Relaxed crystal structures

Ba3Fe10SnO20 (C2/m), relaxed in r2SCAN+U:
{"group": "C2/m", "cell": {"a": 16.155, "b": 11.902, "c": 5.256, "beta": 107.84}, "sites": [["Ba", "2a", 0, 0, 0], ["Ba", "4i", 0.28, 0, 0.2676], ["Fe", "4h", 0, 0.3635, 0.5], ["Fe", "8j", 0.1385, 0.2833, 0.1659], ["Fe", "8j", 0.1443, 0.1375, 0.6576], ["Sn", "2b", 0, 0.5, 0], ["O", "4i", 0.0988, 0, 0.5164], ["O", "4i", 0.4351, 0, 0.6055], ["O", "8j", 0.074, 0.3782, 0.8863], ["O", "8j", 0.0834, 0.2548, 0.4279], ["O", "8j", 0.1416, 0.1425, 0.0104], ["O", "8j", 0.24, 0.3606, 0.3249]]}

Li5Fe7O12 (C2), relaxed in r2SCAN+U:
{"group": "C2", "cell": {"a": 5.091, "b": 8.881, "c": 9.819, "beta": 100.84}, "sites": [["Li", "2a", 0, 0, 0], ["Li", "4c", 0.2447, 0.83, 0.2468], ["Li", "4c", 0.2492, 0.9962, 0.7548], ["Fe", "2a", 0, 0.339, 0], ["Fe", "2a", 0, 0.6677, 0], ["Fe", "2b", 0, 0.1568, 0.5], ["Fe", "2b", 0, 0.4899, 0.5], ["Fe", "2b", 0, 0.8438, 0.5], ["Fe", "4c", 0.2444, 0.1591, 0.2475], ["O", "4c", 0.1122, 0.6677, 0.3782], ["O", "4c", 0.1201, 0.1743, 0.8774], ["O", "4c", 0.1187, 0.5053, 0.8804], ["O", "4c", 0.1223, 0.9961, 0.3657], ["O", "4c", 0.1386, 0.8188, 0.8791], ["O", "4c", 0.1414, 0.3244, 0.3753]]}

MnFeSiO4 (Pnma), relaxed in r2SCAN+U:
{"group": "Pnma", "cell": {"a": 10.438, "b": 6.2, "c": 4.881}, "sites": [["Mn", "4a", 0, 0, 0], ["Fe", "4c", 0.2184, 0.25, 0.4817], ["Si", "4c", 0.3998, 0.25, 0.9311], ["O", "4c", 0.0451, 0.25, 0.7062], ["O", "4c", 0.4048, 0.25, 0.2627], ["O", "8d", 0.1686, 0.5387, 0.2912]]}

MnFeSiO4 (Pnma), relaxed in r2SCAN+U:
{"group": "Pnma", "cell": {"a": 10.642, "b": 6.154, "c": 4.861}, "sites": [["Fe", "4a", 0, 0, 0], ["Mn", "4c", 0.2798, 0.25, 0.9914], ["Si", "4c", 0.0938, 0.25, 0.4271], ["O", "4c", 0.0889, 0.25, 0.7622], ["O", "4c", 0.4522, 0.25, 0.2141], ["O", "8d", 0.1617, 0.0383, 0.2879]]}

NiFeSiO4 (Pnma), relaxed in r2SCAN+U:
{"group": "Pnma", "cell": {"a": 10.4, "b": 6.05, "c": 4.731}, "sites": [["Ni", "4a", 0, 0, 0], ["Fe", "4c", 0.2779, 0.25, 0.9789], ["Si", "4c", 0.0921, 0.25, 0.4233], ["O", "4c", 0.088, 0.25, 0.7648], ["O", "4c", 0.448, 0.25, 0.2261], ["O", "8d", 0.1607, 0.0339, 0.2778]]}

FeCrTeO6 (P42nm), relaxed in r2SCAN+U:
{"group": "P4_2nm", "cell": {"a": 4.592, "c": 9.066}, "sites": [["Fe", "2a", 0, 0, 0], ["Cr", "2a", 0, 0, 0.3295], ["Te", "2a", 0, 0, 0.6645], ["O", "4c", 0.1942, 0.1942, 0.8248], ["O", "4c", 0.202, 0.202, 0.1652], ["O", "4c", 0.1902, 0.1902, 0.5011]]}

Li4Fe5Ti2O12 (P21), relaxed in r2SCAN+U:
{"group": "P2_1", "cell": {"a": 5.042, "b": 9.131, "c": 9.878, "beta": 102.13}, "sites": [["Li", "2a", 0.0011, 0, 0.2499], ["Li", "2a", 0.0034, 0.8325, 0.7614], ["Li", "2a", 0.2532, 0.9978, 1.0025], ["Li", "2a", 0.4921, 0.8335, 0.2467], ["Fe", "2a", 0.0027, 0.1545, 0.754], ["Fe", "2a", 0.2517, 0.8352, 0.5114], ["Fe", "2a", 0.2539, 0.3406, 0.0032], ["Fe", "2a", 0.2634, 0.489, 0.4997], ["Fe", "2a", 0.4996, 0.1671, 0.2481], ["Ti", "2a", 0.2483, 0.1709, 0.5088], ["Ti", "2a", 0.2559, 0.6626, 0.0129], ["O", "2a", 0.1247, 0.8187, 0.1154], ["O", "2a", 0.1253, 0.5033, 0.1078], ["O", "2a", 0.1273, 0.1752, 0.1165], ["O", "2a", 0.1213, 0.0065, 0.6072], ["O", "2a", 0.125, 0.6626, 0.6274], ["O", "2a", 0.1389, 0.3162, 0.6222], ["O", "2a", 0.3506, 0.3074, 0.3747], ["O", "2a", 0.3709, 0.0125, 0.3744], ["O", "2a", 0.3642, 0.508, 0.8855], ["O", "2a", 0.374, 0.8069, 0.8822], ["O", "2a", 0.3806, 0.6768, 0.3879], ["O", "2a", 0.3813, 0.1816, 0.8837]]}
